Relaxed structures: I41/amd Sn(101) on Cmcm YSi(010)

6 cells of Sn(101) on 7 of YSi(010), with [11-1] along [10-2]; the film is strained by +0.1% and −1.5% in the plane and +1.0% along its normal. The learned potential PET-MAD placed the film on the substrate, for up to three pairs of terminations. DFT then relaxed up to 6 Å on each side of the interface, with the rest of the substrate held and the rest of the film rigid, and the same atoms of each slab alone.

The interface (Si42Sn60Y42), relaxed in r2SCAN+rVV10:
144
Lattice="-7.6737 4.2762 0 -3.8368 -12.8287 0 0 0 40.96" pbc="T T F"
Y -8.641 -8.546 6.709
Y -4.804 -8.546 6.709
Y -8.641 -4.27 6.709
Y -4.804 -4.27 6.709
Y -8.641 0.006 6.709
Y -4.804 0.006 6.709
Y -0.968 0.006 6.709
Si -6.722 -10.686 7.311
Si -10.559 -6.41 7.311
Si -6.722 -6.41 7.311
Si -2.885 -6.41 7.311
Si -6.722 -2.134 7.311
Si -2.885 -2.134 7.311
Si -6.722 2.142 7.311
Si -4.802 -10.689 8.888
Si -8.638 -6.413 8.888
Si -4.802 -6.412 8.888
Si -8.638 -2.136 8.888
Si -4.801 -2.136 8.888
Si -0.965 -2.136 8.888
Si -4.801 2.14 8.888
Y -10.554 -8.553 9.596
Y -6.717 -8.553 9.596
Y -2.881 -8.553 9.596
Y -6.717 -4.277 9.596
Y -2.881 -4.277 9.596
Y -6.717 0 9.596
Y -2.881 0 9.596
Y -4.796 -10.691 11.89
Y -8.633 -6.414 11.89
Y -4.796 -6.414 11.89
Y -8.633 -2.138 11.89
Y -4.796 -2.138 11.89
Y -0.959 -2.138 11.89
Y -4.796 2.138 11.89
Si -10.551 -8.552 12.57
Si -6.715 -8.552 12.57
Si -2.878 -8.552 12.57
Si -6.715 -4.276 12.57
Si -2.878 -4.276 12.57
Si -6.715 0 12.57
Si -2.878 0 12.57
Si -8.633 -8.552 14.165
Si -4.796 -8.552 14.165
Si -8.633 -4.276 14.165
Si -4.796 -4.276 14.165
Si -8.633 0 14.165
Si -4.796 0 14.165
Si -0.959 0 14.165
Y -6.715 -10.691 14.845
Y -10.551 -6.414 14.845
Y -6.715 -6.414 14.845
Y -2.878 -6.414 14.845
Y -6.715 -2.138 14.845
Y -2.878 -2.138 14.845
Y -6.715 2.138 14.845
Y -4.804 0.001 17.15
Y -0.955 0.002 17.149
Y -8.647 -8.56 17.156
Y -4.8 -8.553 17.168
Y -8.629 -4.273 17.159
Y -4.806 -4.283 17.155
Y -8.631 -0.009 17.156
Si -6.725 -10.685 17.813
Si -2.875 -6.421 17.821
Si -6.71 -2.142 17.846
Si -2.881 -2.142 17.828
Si -6.727 2.134 17.845
Si -10.542 -6.41 17.854
Si -6.733 -6.425 17.858
Si -4.797 -10.684 19.367
Si -8.639 -6.418 19.395
Si -4.811 -6.423 19.375
Si -0.979 -2.15 19.37
Si -8.629 -2.138 19.381
Si -4.785 -2.136 19.368
Si -4.809 2.133 19.376
Y -2.863 0.019 20.137
Y -6.735 -8.61 20.232
Y -2.869 -8.5 20.23
Y -2.899 -4.298 20.173
Y -10.579 -8.559 20.256
Y -6.71 -4.272 20.252
Y -6.714 -0.014 20.266
Sn -3.9 -10.428 22.455
Sn -5.775 -6.677 22.479
Sn -4.657 -3.872 22.744
Sn -7.17 -2.066 22.708
Sn -6.283 2.032 22.659
Sn -8.717 -7.967 22.844
Sn -1.312 -3.738 22.838
Sn -4.389 -0.568 22.768
Sn -1.175 -0.459 22.76
Sn -6.896 -10.527 22.907
Sn -2.731 -6.556 22.91
Sn -8.587 -4.82 22.854
Sn -3.232 -9.697 25.334
Sn -6.406 -7.312 25.442
Sn -5.654 1.788 25.506
Sn -4.207 -3.902 25.583
Sn -7.535 -1.731 25.63
Sn -1.23 -0.267 25.646
Sn -9.788 -8.112 25.687
Sn -4.665 -0.991 25.676
Sn -3.49 -6.796 25.778
Sn -1.275 -3.333 25.815
Sn -6.471 -10.348 25.859
Sn -7.896 -4.743 25.869
Sn -4.335 -9.925 28.192
Sn -8.171 -7.787 28.192
Sn -5.614 -4.223 28.192
Sn -9.45 -2.085 28.192
Sn -3.056 -0.66 28.192
Sn -6.893 1.478 28.192
Sn -5.299 -7.147 28.847
Sn -9.136 -5.009 28.847
Sn -2.742 -3.584 28.847
Sn -6.578 -1.446 28.847
Sn -0.184 -0.02 28.847
Sn -4.02 2.118 28.847
Sn -5.78 -10.248 31.053
Sn -9.617 -8.11 31.053
Sn -3.222 -6.685 31.053
Sn -7.059 -4.547 31.053
Sn -4.501 -0.983 31.053
Sn -8.338 1.155 31.053
Sn -2.9 -9.605 31.645
Sn -6.737 -7.467 31.645
Sn -4.179 -3.903 31.645
Sn -8.016 -1.765 31.645
Sn -1.621 -0.34 31.645
Sn -5.458 1.798 31.645
Sn -7.169 -10.565 33.79
Sn -11.006 -8.427 33.79
Sn -4.611 -7.001 33.79
Sn -8.448 -4.863 33.79
Sn -2.053 -3.438 33.79
Sn -5.89 -1.3 33.79
Sn -4.309 -9.926 34.352
Sn -8.145 -7.787 34.352
Sn -5.588 -4.224 34.352
Sn -9.424 -2.086 34.352
Sn -3.03 -0.66 34.352
Sn -6.866 1.478 34.352

The strained slab of I41/amd Sn(101) alone (Sn60), relaxed in r2SCAN+rVV10:
60
Lattice="-7.6737 4.2762 0 -3.8368 -12.8287 0 0 0 25.6" pbc="T T F"
Sn -4.339 2.054 6.742
Sn -9.603 -2.217 6.95
Sn -6.607 -1.473 6.932
Sn -5.773 -4.387 7.078
Sn -2.72 -3.535 7.082
Sn -3.991 -12.709 7.256
Sn -7.468 1.412 7.262
Sn -5.344 -10.091 7.546
Sn -8.796 -7.952 7.5
Sn -4.78 -7.165 7.492
Sn -8.661 -4.992 7.494
Sn -3.77 -0.787 7.586
Sn -8.194 -1.837 9.571
Sn -5.577 1.742 9.593
Sn -3.139 -9.675 9.674
Sn -4.366 -3.971 9.668
Sn -6.926 -7.515 9.782
Sn -1.765 -0.398 9.77
Sn -1.393 -3.339 10.184
Sn -10.315 -8.315 10.27
Sn -5.308 -1.19 10.268
Sn -6.523 -10.435 10.363
Sn -3.941 -6.83 10.409
Sn -7.827 -4.686 10.426
Sn -4.417 -9.937 12.537
Sn -8.254 -7.799 12.537
Sn -5.696 -4.235 12.537
Sn -9.533 -2.097 12.537
Sn -3.138 -0.672 12.537
Sn -6.975 1.466 12.537
Sn -5.382 -7.159 13.192
Sn -9.219 -5.021 13.192
Sn -2.824 -3.596 13.192
Sn -6.661 -1.458 13.192
Sn -0.266 -0.032 13.192
Sn -4.103 2.106 13.192
Sn -5.863 -10.26 15.398
Sn -9.7 -8.122 15.398
Sn -3.305 -6.697 15.398
Sn -7.142 -4.558 15.398
Sn -4.584 -0.995 15.398
Sn -8.421 1.143 15.398
Sn -2.983 -9.617 15.99
Sn -6.82 -7.479 15.99
Sn -4.262 -3.915 15.99
Sn -8.098 -1.777 15.99
Sn -1.704 -0.352 15.99
Sn -5.54 1.787 15.99
Sn -7.252 -10.577 18.135
Sn -11.089 -8.438 18.135
Sn -4.694 -7.013 18.135
Sn -8.531 -4.875 18.135
Sn -2.136 -3.45 18.135
Sn -5.973 -1.312 18.135
Sn -4.391 -9.938 18.697
Sn -8.228 -7.799 18.697
Sn -5.67 -4.236 18.697
Sn -9.507 -2.098 18.697
Sn -3.112 -0.672 18.697
Sn -6.949 1.466 18.697
